Relaxed structures from a DFT study of a free-standing (011) film of 8 cation layers cut from monoclinic (P21/c) ZrO2; with 1 HCl taken up on each face per 38 Å² cell

They can include metastable forms, forms that only their symmetry keeps from distorting, and reference structures, such as a clean host or a free molecule. Many lattices were held, and may come from another functional. Learned potentials proposed many of the starting structures, and made any amorphous part.

A film (2 Cl, 2 H, 32 O and 16 Zr atoms), relaxed in r2SCAN+rVV10:
52
Lattice="5.1297 0 0 0.84 7.3948 0 0 0 31.4" pbc="T T F"
Cl 2.911 4.648 7.002
H 4.282 6.851 8.102
O 3.421 0.095 8.826
O 0.78 2.905 9.207
Zr 2.212 4.442 9.295
O 1.6 6.52 9.37
Zr 1.744 1.07 9.607
O 3.113 2.627 9.942
O 3.95 5.024 10.202
Zr 5.166 6.585 10.723
Zr 4.731 3.18 11.033
O 0.212 1.129 11.068
O 1.141 4.688 11.189
O 2.625 0.317 11.32
O 3.509 3.697 12.635
O 5.793 6.611 12.805
Zr 1.384 0.715 12.935
O 0.737 2.759 12.986
Zr 1.812 4.712 13.229
O 3.019 6.286 13.727
O 3.086 1.278 13.959
Zr 4.287 2.846 14.459
O 5.373 4.798 14.719
Zr 4.71 6.839 14.779
O 0.306 0.93 14.882
O 2.595 3.875 15.052
O 3.494 7.329 16.349
O 4.943 2.88 16.52
Zr 1.379 4.364 16.623
O 5.846 6.406 16.683
Zr 0.963 0.965 16.943
O 2.163 2.533 17.443
O 3.069 4.919 17.676
Zr 4.278 6.493 18.172
O 4.513 1.052 18.416
Zr 3.865 3.096 18.468
O 5.426 4.593 18.597
O 1.741 0.114 18.766
O 2.623 3.489 20.082
O 4.948 6.515 20.212
O 5.037 2.679 20.335
Zr 0.519 0.629 20.368
Zr 0.924 4.616 20.68
O 2.14 6.177 21.198
O 2.136 1.18 21.46
Zr 3.505 2.735 21.795
O 4.489 4.682 22.031
Zr 3.877 6.758 22.106
O 4.469 0.902 22.195
O 1.828 3.711 22.577
H 1.808 4.35 23.301
Cl 3.174 6.554 24.398
